Relaxed structures from a DFT study of an adlayer of CH3 on Ru/Si-terminated CsCl-type RuSi(110)

They can include metastable forms and reference structures, such as a clean host or a free molecule. Learned potentials proposed many of the starting structures, and made any amorphous part.

A slab (C11H33Ru32Si32), relaxed in rev-vdW-DF2 with the first 32 atoms held:
108
Lattice="10.1525 0 0 -3.3842 9.5719 0 0 0 22.5" pbc="T T F"
Ru 0.846 1.196 6
Si 3.384 1.196 6
Ru 5.922 1.196 6
Si 8.46 1.196 6
Si 0 3.59 6
Ru 2.538 3.59 6
Si 5.076 3.59 6
Ru 7.614 3.59 6
Ru -0.846 5.982 6
Si 1.692 5.982 6
Ru 4.23 5.982 6
Si 6.768 5.982 6
Si -1.692 8.375 6
Ru 0.846 8.375 6
Si 3.384 8.375 6
Ru 5.922 8.375 6
Si 0 0 8.072
Ru 2.538 0 8.072
Si 5.076 0 8.072
Ru 7.614 0 8.072
Ru -0.846 2.393 8.072
Si 1.692 2.393 8.072
Ru 4.23 2.393 8.072
Si 6.768 2.393 8.072
Si -1.692 4.786 8.072
Ru 0.846 4.786 8.072
Si 3.384 4.786 8.072
Ru 5.922 4.786 8.072
Ru -2.538 7.179 8.072
Si 0 7.179 8.072
Ru 2.538 7.179 8.072
Si 5.076 7.179 8.072
Ru 2.546 3.554 10.025
Ru 4.242 5.965 9.967
Ru 5.952 8.389 10.019
Ru 0.818 1.248 10.079
Ru 5.88 1.196 10.138
Si -0.027 3.561 10.122
Ru 7.579 3.602 10.084
Si 3.369 1.181 10.2
Si 5.006 3.63 10.186
Si 1.709 5.901 10.18
Ru -0.807 5.99 10.159
Si 6.697 6.057 10.228
Si 3.433 8.296 10.197
Ru 0.868 8.37 10.223
Si 8.497 1.155 10.279
Si -1.779 8.389 10.259
Si 1.787 2.362 12.067
Si 6.648 2.492 12.124
Ru 0.786 4.498 12.136
Si 8.284 4.809 12.139
Ru 2.739 6.853 12.065
Ru 4.306 9.411 12.114
Ru 2.424 0.044 12.23
Ru 4.198 2.456 12.223
Ru 5.788 4.869 12.188
Si -0.1 7.319 12.229
Si 4.987 0.132 12.302
Ru 8.992 2.48 12.346
Ru 7.607 7.133 12.262
Si 3.264 4.643 13.074
Si 5.091 7.197 13.056
Si 6.685 9.338 13.077
C 0.927 6.813 13.747
H 2.073 6.836 13.782
C 0.568 3.156 13.899
H 3.764 9.335 13.871
C 2.619 9.445 13.908
H -0.155 2.293 13.984
C 7.89 2.331 14.245
H 0.666 5.835 14.166
H 6.796 2.392 14.341
H 1.45 2.652 14.329
C 6.012 4.819 14.328
C -1.919 6.583 14.344
C 4.215 2.288 14.396
C -0.752 9.481 14.381
H -1.814 5.506 14.545
H 0.711 7.555 14.533
H 2.351 8.554 14.473
H 5.915 0.735 14.573
H 0.203 3.895 14.628
H 6.816 4.141 14.582
H 4.327 1.253 14.664
H 8.166 1.372 14.671
H 6.282 5.77 14.744
H -0.992 7.037 14.661
H 0.27 9.274 14.71
H 2.321 0.846 14.844
H 5.034 2.845 14.845
H 5.113 4.495 14.826
H -1.381 8.693 14.765
H 3.289 2.605 14.875
H 8.304 3.14 14.862
C 9.994 0.061 15.003
C 2.856 4.797 15.008
H 7.458 6.965 15.012
C 4.804 7.317 14.978
H 0.318 1 15.308
H 2.044 4.133 15.31
H 2.532 5.808 15.266
H 4.311 6.422 15.344
H 4.18 8.169 15.263
H 8.971 0.066 15.386
H 5.73 7.407 15.555
H -3.022 8.841 15.551
H 3.684 4.551 15.681

A slab (C11H33Ru32Si32), relaxed in rev-vdW-DF2 with the first 32 atoms held:
108
Lattice="10.1525 0 0 -3.3842 9.5719 0 0 0 22.5" pbc="T T F"
Ru 0.846 1.196 6
Si 3.384 1.196 6
Ru 5.922 1.196 6
Si 8.46 1.196 6
Si 0 3.59 6
Ru 2.538 3.59 6
Si 5.076 3.59 6
Ru 7.614 3.59 6
Ru -0.846 5.982 6
Si 1.692 5.982 6
Ru 4.23 5.982 6
Si 6.768 5.982 6
Si -1.692 8.375 6
Ru 0.846 8.375 6
Si 3.384 8.375 6
Ru 5.922 8.375 6
Si 0 0 8.072
Ru 2.538 0 8.072
Si 5.076 0 8.072
Ru 7.614 0 8.072
Ru -0.846 2.393 8.072
Si 1.692 2.393 8.072
Ru 4.23 2.393 8.072
Si 6.768 2.393 8.072
Si -1.692 4.786 8.072
Ru 0.846 4.786 8.072
Si 3.384 4.786 8.072
Ru 5.922 4.786 8.072
Ru -2.538 7.179 8.072
Si 0 7.179 8.072
Ru 2.538 7.179 8.072
Si 5.076 7.179 8.072
Ru 7.585 3.581 10.027
Ru -0.872 6.005 9.965
Ru 0.876 8.396 9.997
Ru 5.996 1.183 10.084
Ru 0.847 1.253 10.107
Ru 4.251 5.928 10.142
Ru 5.927 8.333 10.069
Si 3.421 1.122 10.197
Si 8.481 1.142 10.154
Si -0.077 3.589 10.162
Ru 2.515 3.634 10.211
Si 5.071 3.575 10.197
Si 1.61 6.003 10.185
Si 6.844 5.951 10.211
Si -1.645 8.358 10.223
Si 3.371 8.404 10.262
Ru 0.489 4.897 12.049
Si 1.843 2.271 12.13
Si 6.708 2.479 12.052
Si 5.252 7.114 12.112
Ru 2.389 7.208 12.09
Ru 4.279 2.274 12.191
Ru 9.084 2.281 12.159
Ru 5.991 4.766 12.233
Ru -2.409 7.113 12.242
Ru -0.802 9.49 12.159
Si 3.537 4.739 12.277
Ru 4.463 9.319 12.38
Si -3.211 9.409 12.867
Si 0.043 7.191 13.026
Si 1.566 9.451 13.008
Si 8.368 4.657 13.056
C 0.942 3.079 13.594
H 0.856 4.216 13.728
C 7.771 1.584 13.836
H 2.463 6.619 13.85
H 7.173 0.604 13.875
H -0.056 2.699 13.884
C 2.958 5.588 13.898
H 6.962 2.22 14.246
C 3.823 2.427 14.326
H 5.03 7.196 14.346
C 4.571 8.192 14.273
C 5.846 4.619 14.408
C -2.506 7.216 14.4
H 1.548 2.845 14.485
H 2.213 5.041 14.479
H 3.81 5.788 14.55
H 8.511 1.471 14.633
H 3.352 3.371 14.603
H 3.549 8.068 14.611
C 0.539 0.388 14.729
H 3.161 1.622 14.659
H 4.82 4.431 14.689
H 6.412 3.792 14.845
H -2.201 6.274 14.826
H 6.643 7.413 14.765
H -1.845 7.967 14.808
H 1.631 0.44 14.882
H 4.759 2.353 14.88
H 6.179 5.535 14.899
C 1.756 9.531 14.949
H 0.138 1.361 15.015
C -1.468 4.264 14.98
C 0.251 7.039 14.958
H 5.103 8.845 14.974
H 8.418 3.232 15.22
H -0.407 4.375 15.226
H 5.815 0.764 15.267
H -0.342 6.215 15.348
H 1.286 6.849 15.256
H 4.172 0.166 15.416
H 2.123 8.607 15.395
H -0.075 7.936 15.494
H -3.224 9.241 15.461
H 8.123 4.865 15.703

A slab (C12H36Ru32Si32), relaxed in rev-vdW-DF2 with the first 32 atoms held:
112
Lattice="10.1525 0 0 -3.3842 9.5719 0 0 0 22.5" pbc="T T F"
Ru 0.846 1.196 6
Si 3.384 1.196 6
Ru 5.922 1.196 6
Si 8.46 1.196 6
Si 0 3.59 6
Ru 2.538 3.59 6
Si 5.076 3.59 6
Ru 7.614 3.59 6
Ru -0.846 5.982 6
Si 1.692 5.982 6
Ru 4.23 5.982 6
Si 6.768 5.982 6
Si -1.692 8.375 6
Ru 0.846 8.375 6
Si 3.384 8.375 6
Ru 5.922 8.375 6
Si 0 0 8.072
Ru 2.538 0 8.072
Si 5.076 0 8.072
Ru 7.614 0 8.072
Ru -0.846 2.393 8.072
Si 1.692 2.393 8.072
Ru 4.23 2.393 8.072
Si 6.768 2.393 8.072
Si -1.692 4.786 8.072
Ru 0.846 4.786 8.072
Si 3.384 4.786 8.072
Ru 5.922 4.786 8.072
Ru -2.538 7.179 8.072
Si 0 7.179 8.072
Ru 2.538 7.179 8.072
Si 5.076 7.179 8.072
Ru 0.869 1.188 9.972
Ru 2.559 3.582 9.964
Ru 4.253 5.974 9.981
Ru 5.944 8.365 9.955
Si 8.517 1.164 10.145
Si 0.046 3.554 10.143
Si 1.751 5.944 10.136
Si 3.409 8.342 10.146
Si 3.311 1.267 10.226
Si 5.026 3.65 10.237
Ru 7.633 3.701 10.202
Si 6.695 6.045 10.228
Si -1.754 8.444 10.246
Ru 0.844 8.513 10.18
Ru 5.993 1.296 10.286
Ru -0.83 6.126 10.268
Ru -0.655 2.239 12.008
Ru 1.084 4.62 11.997
Ru 2.665 7.072 12.005
Ru 4.589 9.324 11.999
Si 4.833 0.205 12.198
Ru 4.062 2.527 12.245
Si 8.227 5.029 12.198
Ru 2.402 0.118 12.259
Ru 5.801 4.878 12.26
Ru 7.408 7.333 12.253
Si 6.576 2.565 12.387
Si -0.221 7.359 12.418
Si 1.644 2.413 13.048
Si 3.371 4.847 13.108
Si 4.939 7.081 13.06
Si 0.021 0.072 13.155
C -0.86 4.304 13.567
C 2.491 9.057 13.588
H -0.869 3.192 13.695
H 0.219 4.621 13.677
H 2.509 7.939 13.712
H 3.55 9.393 13.669
H 8.098 1.302 13.977
H 1.312 6.16 14.047
C 7.302 2.037 14.095
C 0.488 6.864 14.152
C 4.242 2.292 14.392
C 6.214 4.681 14.391
C 7.58 7.092 14.401
C -0.605 9.514 14.392
H 3.826 0.07 14.625
H 4.898 1.466 14.646
H 7.715 2.881 14.645
H -1.196 4.6 14.579
H 7.257 4.838 14.625
H -1.915 6.266 14.649
H 2.127 9.325 14.597
H 0.862 7.728 14.7
H 6.546 1.595 14.75
H 5.969 3.7 14.757
H -0.262 6.401 14.799
H -0.886 8.546 14.768
H 3.297 2.088 14.871
C 1.112 2.733 14.923
H 4.624 3.182 14.858
H 6.631 6.877 14.862
C 4.465 7.474 14.934
H -2.194 7.97 14.894
H 2.238 0.684 14.963
C 3.152 4.909 15.043
H 5.651 5.397 14.978
C 9.919 0.146 15.086
H 0.099 2.368 15.08
H 1.092 3.803 15.124
H 3.44 7.166 15.132
H 4.502 8.55 15.095
H 9.12 0.833 15.392
H 2.927 3.927 15.44
H 2.349 5.578 15.373
H 6.276 8.742 15.478
H 0.664 0.446 15.627
H 4.058 5.224 15.559
H 1.722 2.284 15.718
H 5.074 7.021 15.727

A slab (C12H36Ru32Si32), relaxed in rev-vdW-DF2 with the first 32 atoms held:
112
Lattice="10.1525 0 0 -3.3842 9.5719 0 0 0 22.5" pbc="T T F"
Ru 0.846 1.196 6
Si 3.384 1.196 6
Ru 5.922 1.196 6
Si 8.46 1.196 6
Si 0 3.59 6
Ru 2.538 3.59 6
Si 5.076 3.59 6
Ru 7.614 3.59 6
Ru -0.846 5.982 6
Si 1.692 5.982 6
Ru 4.23 5.982 6
Si 6.768 5.982 6
Si -1.692 8.375 6
Ru 0.846 8.375 6
Si 3.384 8.375 6
Ru 5.922 8.375 6
Si 0 0 8.072
Ru 2.538 0 8.072
Si 5.076 0 8.072
Ru 7.614 0 8.072
Ru -0.846 2.393 8.072
Si 1.692 2.393 8.072
Ru 4.23 2.393 8.072
Si 6.768 2.393 8.072
Si -1.692 4.786 8.072
Ru 0.846 4.786 8.072
Si 3.384 4.786 8.072
Ru 5.922 4.786 8.072
Ru -2.538 7.179 8.072
Si 0 7.179 8.072
Ru 2.538 7.179 8.072
Si 5.076 7.179 8.072
Ru 0.868 1.187 9.98
Ru 2.559 3.58 9.958
Ru 4.252 5.974 9.981
Ru 5.944 8.365 9.956
Si 8.52 1.155 10.142
Si 0.036 3.549 10.145
Si 1.751 5.94 10.142
Si 3.418 8.337 10.145
Si 3.309 1.263 10.227
Si 5.024 3.651 10.241
Ru 7.634 3.734 10.169
Si 6.694 6.048 10.227
Si -1.746 8.438 10.243
Ru 0.865 8.522 10.166
Ru 5.989 1.327 10.281
Ru -0.788 6.12 10.278
Ru -0.721 2.279 12.009
Ru 1.131 4.577 12.001
Ru 2.659 7.07 12.008
Ru 4.535 9.351 12
Si 4.851 0.211 12.19
Ru 4.046 2.527 12.241
Si 8.234 5.003 12.191
Ru 7.425 7.317 12.242
Ru 2.424 0.09 12.258
Ru 5.807 4.874 12.257
Si 6.576 2.553 12.419
Si -0.197 7.338 12.423
Si 1.585 2.334 13.041
Si 4.96 7.105 13.045
Si 0.014 0.081 13.121
Si 3.392 4.863 13.114
C -0.87 4.275 13.57
C 2.513 9.057 13.574
H -0.873 3.158 13.709
H 0.202 4.595 13.679
H 2.514 7.94 13.71
H 3.582 9.381 13.677
H 8.069 1.305 14.043
H 1.291 6.087 14.05
C 7.272 2.038 14.151
C 0.498 6.825 14.158
C 4.216 2.285 14.383
C 6.197 4.688 14.39
C 7.595 7.075 14.384
C -0.575 9.476 14.39
H 3.855 0.038 14.626
H 4.862 1.452 14.636
H -1.224 4.558 14.58
H 7.242 4.821 14.626
H -1.912 6.241 14.637
H 2.156 9.338 14.583
H 7.681 2.889 14.695
H 0.913 7.677 14.696
H 6.509 1.602 14.804
H 3.265 2.085 14.849
H 5.925 3.717 14.764
H -0.264 6.397 14.816
H 6.643 6.877 14.849
H -0.847 8.505 14.765
C 1.096 2.694 14.922
H 4.603 3.167 14.861
C 4.477 7.475 14.925
H -2.169 7.956 14.863
H 2.262 0.641 14.964
C 3.159 4.91 15.049
H 5.65 5.424 14.965
C 9.929 0.128 15.056
H 0.074 2.366 15.106
H 1.115 3.768 15.103
H 3.455 7.153 15.114
H 4.502 8.549 15.101
H 9.135 0.809 15.384
H 2.91 3.927 15.428
H 2.365 5.588 15.38
H 6.29 8.717 15.432
H 0.68 0.417 15.591
H 4.065 5.202 15.58
H 1.705 2.238 15.713
H 5.086 7.02 15.716

A slab (C12H36Ru32Si32), relaxed in rev-vdW-DF2 with the first 32 atoms held:
112
Lattice="10.1525 0 0 -3.3842 9.5719 0 0 0 22.5" pbc="T T F"
Ru 0.846 1.196 6
Si 3.384 1.196 6
Ru 5.922 1.196 6
Si 8.46 1.196 6
Si 0 3.59 6
Ru 2.538 3.59 6
Si 5.076 3.59 6
Ru 7.614 3.59 6
Ru -0.846 5.982 6
Si 1.692 5.982 6
Ru 4.23 5.982 6
Si 6.768 5.982 6
Si -1.692 8.375 6
Ru 0.846 8.375 6
Si 3.384 8.375 6
Ru 5.922 8.375 6
Si 0 0 8.072
Ru 2.538 0 8.072
Si 5.076 0 8.072
Ru 7.614 0 8.072
Ru -0.846 2.393 8.072
Si 1.692 2.393 8.072
Ru 4.23 2.393 8.072
Si 6.768 2.393 8.072
Si -1.692 4.786 8.072
Ru 0.846 4.786 8.072
Si 3.384 4.786 8.072
Ru 5.922 4.786 8.072
Ru -2.538 7.179 8.072
Si 0 7.179 8.072
Ru 2.538 7.179 8.072
Si 5.076 7.179 8.072
Ru 0.852 1.171 10.025
Ru 2.507 3.609 9.989
Ru 4.198 6.008 9.97
Ru 5.947 8.409 10.013
Ru -0.804 5.915 10.07
Si 6.725 6.002 10.132
Ru 0.89 8.432 10.108
Si 3.322 1.21 10.168
Ru 5.987 1.197 10.224
Si 8.48 1.186 10.184
Si 0.089 3.573 10.218
Si 5.01 3.617 10.187
Ru 7.58 3.592 10.201
Si 3.461 8.317 10.22
Si -1.639 8.367 10.182
Si 1.711 5.96 10.261
Ru 3.994 2.475 12.029
Ru 5.652 5.006 12.015
Ru 7.551 7.155 12.019
Si 0.034 0.022 12.095
Ru -0.756 2.352 12.166
Si -1.517 4.702 12.153
Ru 2.601 7.111 12.249
Si 1.892 9.415 12.166
Ru -0.959 9.549 12.237
Ru 4.366 9.453 12.219
Si 6.949 2.265 12.338
Ru 0.9 4.752 12.285
Si 0.083 7.116 12.923
Si 3.368 4.725 13.015
Si 5.133 7.235 13.048
Si 1.707 2.439 13.066
C 7.641 5.349 13.623
C 4.359 0.554 13.662
H 4.255 1.653 13.825
H 6.575 5.048 13.773
H 7.652 6.462 13.805
H 3.362 0.124 13.925
H 5.313 3.363 13.917
C 6.229 2.792 14.047
C -2.281 9.242 14.028
H 0.162 0.211 14.229
H -2.492 8.199 14.216
C 9.008 2.419 14.292
C 0.603 4.646 14.431
C 2.468 7.223 14.386
C 4.271 9.486 14.39
H 4.942 0.222 14.541
H 8.119 1.885 14.553
H 6.915 3.406 14.627
H 8.117 5.027 14.566
H 6.916 0.647 14.713
H 5.976 1.944 14.689
H 8.886 3.43 14.665
H -0.308 5.153 14.726
H 1.788 6.47 14.728
H 1.773 0.008 14.814
H 8.616 0.179 14.826
H 0.489 3.634 14.762
H 3.415 6.983 14.847
H 2.129 8.186 14.765
H -0.338 1.944 14.854
C 3.818 4.595 14.913
C -0.289 7.358 14.875
H 3.965 8.568 14.852
C 2.005 2.199 15.01
H 1.424 5.051 15.013
C 5.644 7.138 14.983
H 4.776 5.09 15.069
H -1.331 7.141 15.126
H 2.908 1.609 15.207
H 3.962 3.558 15.219
H 6.305 6.298 15.216
H -0.103 8.391 15.18
H 6.17 8.052 15.267
H 1.185 1.697 15.534
H 2.137 3.147 15.524
H 3.111 5.046 15.619
H 0.306 6.747 15.551
H 4.82 7.058 15.699

A slab (C12H36Ru32Si32), relaxed in rev-vdW-DF2 with the first 32 atoms held:
112
Lattice="10.1525 0 0 -3.3842 9.5719 0 0 0 22.5" pbc="T T F"
Ru 0.846 1.196 6
Si 3.384 1.196 6
Ru 5.922 1.196 6
Si 8.46 1.196 6
Si 0 3.59 6
Ru 2.538 3.59 6
Si 5.076 3.59 6
Ru 7.614 3.59 6
Ru -0.846 5.982 6
Si 1.692 5.982 6
Ru 4.23 5.982 6
Si 6.768 5.982 6
Si -1.692 8.375 6
Ru 0.846 8.375 6
Si 3.384 8.375 6
Ru 5.922 8.375 6
Si 0 0 8.072
Ru 2.538 0 8.072
Si 5.076 0 8.072
Ru 7.614 0 8.072
Ru -0.846 2.393 8.072
Si 1.692 2.393 8.072
Ru 4.23 2.393 8.072
Si 6.768 2.393 8.072
Si -1.692 4.786 8.072
Ru 0.846 4.786 8.072
Si 3.384 4.786 8.072
Ru 5.922 4.786 8.072
Ru -2.538 7.179 8.072
Si 0 7.179 8.072
Ru 2.538 7.179 8.072
Si 5.076 7.179 8.072
Ru 0.783 1.215 9.981
Ru 2.532 3.617 9.988
Ru 7.642 3.566 10.009
Ru 5.911 1.138 10.076
Si 3.36 1.258 10.143
Ru -0.772 6.013 10.072
Ru 4.265 5.991 10.074
Ru 5.905 8.34 10.057
Si 5.106 3.611 10.171
Si 1.725 5.9 10.212
Si 6.829 5.982 10.162
Si -1.731 8.422 10.181
Ru 0.791 8.413 10.2
Si 3.395 8.379 10.156
Si 8.492 1.239 10.261
Si -0.002 3.563 10.293
Ru 2.271 0.282 12.018
Ru 4.113 2.542 12.053
Ru 6.145 4.704 12.083
Ru 2.554 7.106 12.136
Ru -2.485 7.23 12.133
Si 4.982 7.255 12.09
Si 1.862 9.494 12.149
Si 0.1 7 12.209
Ru 4.275 9.568 12.189
Ru 9.297 2.38 12.33
Ru 0.894 4.692 12.279
Si 6.787 2.42 12.891
Si 3.431 4.774 12.944
Si 10.125 0.035 13.014
Si 1.688 2.452 13.045
Si -1.645 4.703 12.993
C 4.239 0.678 13.551
C 5.908 6.476 13.573
H 3.153 0.426 13.724
H 4.295 1.816 13.73
H 5.969 5.348 13.789
C -0.675 7.547 13.854
H -1.752 7.814 13.912
H 6.847 6.859 13.996
H 5.183 6.772 14.349
C 2.173 7.341 14.254
H -0.183 8.42 14.264
C 4.158 9.235 14.323
C 0.864 4.716 14.45
H 4.658 0.403 14.537
C 9.208 2.341 14.485
H 1.757 8.303 14.536
H 1.498 6.596 14.624
H -0.552 6.752 14.582
H 4.452 8.226 14.592
H 3.131 9.359 14.641
H 8.468 1.641 14.819
C 6.293 2.409 14.782
H 0.296 5.563 14.811
H 3.112 7.228 14.784
H 8.15 0.299 14.945
H 0.006 2.066 14.925
H 5.343 2.927 14.908
H 8.918 3.285 14.917
H 0.39 3.845 14.863
H 1.846 4.792 14.893
C 3.885 4.792 14.864
C 8.108 5.124 14.928
C -3.209 9.16 14.933
C 2.111 2.119 14.952
H 4.958 4.687 15.024
H 3.187 2.194 15.122
H 7.929 6.181 15.127
H 1.838 1.1 15.228
H 6.183 1.403 15.192
H 7.179 4.615 15.193
H 6.385 8.258 15.203
H -2.163 8.973 15.197
H 7.021 2.897 15.43
H 3.43 3.953 15.392
H 3.567 5.695 15.397
H 9.975 0.363 15.618
H 1.643 2.783 15.685
H -1.294 4.825 15.667

A slab (C13H39Ru32Si32), relaxed in rev-vdW-DF2 with the first 32 atoms held:
116
Lattice="10.1525 0 0 -3.3842 9.5719 0 0 0 22.5" pbc="T T F"
Ru 0.846 1.196 6
Si 3.384 1.196 6
Ru 5.922 1.196 6
Si 8.46 1.196 6
Si 0 3.59 6
Ru 2.538 3.59 6
Si 5.076 3.59 6
Ru 7.614 3.59 6
Ru -0.846 5.982 6
Si 1.692 5.982 6
Ru 4.23 5.982 6
Si 6.768 5.982 6
Si -1.692 8.375 6
Ru 0.846 8.375 6
Si 3.384 8.375 6
Ru 5.922 8.375 6
Si 0 0 8.072
Ru 2.538 0 8.072
Si 5.076 0 8.072
Ru 7.614 0 8.072
Ru -0.846 2.393 8.072
Si 1.692 2.393 8.072
Ru 4.23 2.393 8.072
Si 6.768 2.393 8.072
Si -1.692 4.786 8.072
Ru 0.846 4.786 8.072
Si 3.384 4.786 8.072
Ru 5.922 4.786 8.072
Ru -2.538 7.179 8.072
Si 0 7.179 8.072
Ru 2.538 7.179 8.072
Si 5.076 7.179 8.072
Ru 0.829 1.202 10.013
Ru 2.514 3.639 10.034
Ru 4.205 6.019 9.994
Si 3.297 1.172 10.149
Ru 7.692 3.514 10.087
Ru -0.857 5.96 10.072
Si -1.663 8.303 10.127
Ru 0.867 8.4 10.062
Ru 5.959 8.373 10.074
Ru 5.947 1.189 10.202
Si 8.463 1.207 10.181
Si 4.985 3.542 10.18
Si 0.086 3.613 10.239
Si 6.76 6.027 10.192
Si 1.689 6.013 10.328
Si 3.429 8.377 10.289
H 4.843 6.367 11.84
Si 10.097 0.083 11.959
Ru 5.989 4.665 11.971
Ru 3.963 2.309 12.091
Si -1.653 4.757 12.075
Ru -1.028 9.414 12.114
Ru -0.687 2.429 12.22
Ru 7.731 0.038 12.303
Si 5.193 0.083 12.334
Si 6.986 2.399 12.331
Ru 2.387 7.383 12.302
Ru 0.817 4.926 12.361
Ru -2.412 7.055 12.474
C 4.665 6.336 12.954
Si 1.591 2.056 13.079
Si 2.885 4.127 13.145
H 3.552 6.207 13.173
Si 0.082 7.175 13.268
H 5.028 5.45 13.512
Si 5.569 7.829 13.552
H 5.464 3.868 13.854
C -2.281 8.722 13.894
H -1.337 9.405 13.926
C 4.596 0.791 14
H 4.125 1.805 14.027
C 6.305 3.165 13.977
H -3.087 9.432 14.168
C 7.578 5.861 14.286
H 3.834 0.116 14.368
C -0.801 2.472 14.37
H 8.223 4.975 14.363
C 2.586 7.524 14.43
C 7.56 0.405 14.468
C 0.641 4.974 14.536
H 6.573 5.498 14.476
H 7.315 1.438 14.645
H 5.83 2.418 14.603
H 7.051 3.661 14.59
H 3.64 7.681 14.574
H 5.408 0.829 14.732
H 8.391 2.813 14.736
H 9.512 1.476 14.759
H -0.073 3.102 14.831
H -2.076 8.189 14.818
H 1.09 4.079 14.94
H -0.397 4.985 14.861
H 2.376 6.584 14.93
H 2.064 8.334 14.926
H 3.421 9.364 14.934
H 8.475 0.239 15.028
C 1.817 1.816 15.047
C 3.53 4.346 14.997
H 1.155 5.771 15.044
H 4.298 5.114 15.134
H 7.833 6.486 15.14
C -0.078 7.566 15.25
H 2.82 1.471 15.303
H 3.958 3.398 15.346
H 1.109 1.077 15.437
C 5.624 7.668 15.508
H -0.315 8.607 15.496
H 1.648 2.71 15.655
H 2.729 4.607 15.697
H -0.858 6.949 15.704
H 5.664 6.608 15.787
H 0.813 7.337 15.83
H 4.742 8.084 16.002
H 6.493 8.158 15.968

A slab (C13H39Ru32Si32), relaxed in rev-vdW-DF2 with the first 32 atoms held:
116
Lattice="10.1525 0 0 -3.3842 9.5719 0 0 0 22.5" pbc="T T F"
Ru 0.846 1.196 6
Si 3.384 1.196 6
Ru 5.922 1.196 6
Si 8.46 1.196 6
Si 0 3.59 6
Ru 2.538 3.59 6
Si 5.076 3.59 6
Ru 7.614 3.59 6
Ru -0.846 5.982 6
Si 1.692 5.982 6
Ru 4.23 5.982 6
Si 6.768 5.982 6
Si -1.692 8.375 6
Ru 0.846 8.375 6
Si 3.384 8.375 6
Ru 5.922 8.375 6
Si 0 0 8.072
Ru 2.538 0 8.072
Si 5.076 0 8.072
Ru 7.614 0 8.072
Ru -0.846 2.393 8.072
Si 1.692 2.393 8.072
Ru 4.23 2.393 8.072
Si 6.768 2.393 8.072
Si -1.692 4.786 8.072
Ru 0.846 4.786 8.072
Si 3.384 4.786 8.072
Ru 5.922 4.786 8.072
Ru -2.538 7.179 8.072
Si 0 7.179 8.072
Ru 2.538 7.179 8.072
Si 5.076 7.179 8.072
Ru 0.833 1.198 10.016
Ru 2.511 3.635 10.037
Ru 4.205 6.026 9.992
Ru 7.69 3.498 10.096
Ru -0.865 5.951 10.065
Si -1.665 8.297 10.117
Ru 0.867 8.391 10.059
Ru 5.965 8.369 10.072
Si 3.301 1.168 10.15
Ru 5.928 1.192 10.215
Si 8.47 1.201 10.174
Si 4.968 3.53 10.185
Si 6.744 6.034 10.193
Si 0.083 3.606 10.253
Si 1.69 6.009 10.328
Si 3.426 8.365 10.28
H 4.735 6.04 11.931
Si 10.099 0.096 11.961
Ru 5.958 4.674 11.953
Ru 3.922 2.293 12.113
Si -1.66 4.76 12.061
Ru -1.005 9.373 12.114
Ru -0.69 2.432 12.236
Ru 7.734 0.006 12.269
Si 6.995 2.372 12.272
Ru 2.391 7.399 12.3
Si 5.156 0.093 12.367
Ru 0.799 4.952 12.363
Ru -2.447 7.043 12.457
Si 1.56 1.97 13.113
C 4.601 6.217 13.077
Si 2.81 4.072 13.198
H 3.463 6.138 13.181
Si 0.069 7.188 13.248
Si 5.514 7.771 13.507
H 5.451 3.84 13.725
H 4.867 5.478 13.835
C 6.325 3.177 13.886
C -2.293 8.689 13.852
H -1.329 9.368 13.894
C 4.608 0.815 14.059
H 4.144 1.831 14.088
H -3.101 9.399 14.121
C 7.55 5.892 14.293
H 3.836 0.152 14.43
C 7.632 0.334 14.427
C 9.131 2.661 14.366
H 8.263 5.07 14.408
C 2.512 7.574 14.425
H 7.073 3.704 14.463
H 6.57 5.458 14.452
H 7.099 1.259 14.573
H 5.872 2.453 14.557
C 0.72 4.891 14.555
H 3.571 7.57 14.629
H 8.162 2.32 14.651
H -0.967 3.688 14.684
H 5.425 0.838 14.787
H -2.073 8.186 14.79
H 8.612 0.449 14.892
H 0.804 3.869 14.888
H -0.258 5.239 14.883
H 2.142 6.667 14.871
H 2.063 8.427 14.92
H -0.327 2.083 14.969
C 3.443 4.28 15.049
H 3.696 9.17 14.982
C 1.746 1.716 15.086
H 1.451 5.45 15.121
H 7.716 6.549 15.141
H 4.391 3.761 15.232
C -0.1 7.511 15.231
H 3.577 5.328 15.347
H 1.166 0.854 15.442
H 2.786 1.547 15.38
C 5.602 7.652 15.475
H -0.208 8.57 15.499
H 1.389 2.553 15.692
H 2.723 3.854 15.749
H -0.961 6.995 15.659
H 5.626 6.595 15.769
H 0.74 7.15 15.817
H 6.488 8.133 15.911
H 4.747 8.095 15.991
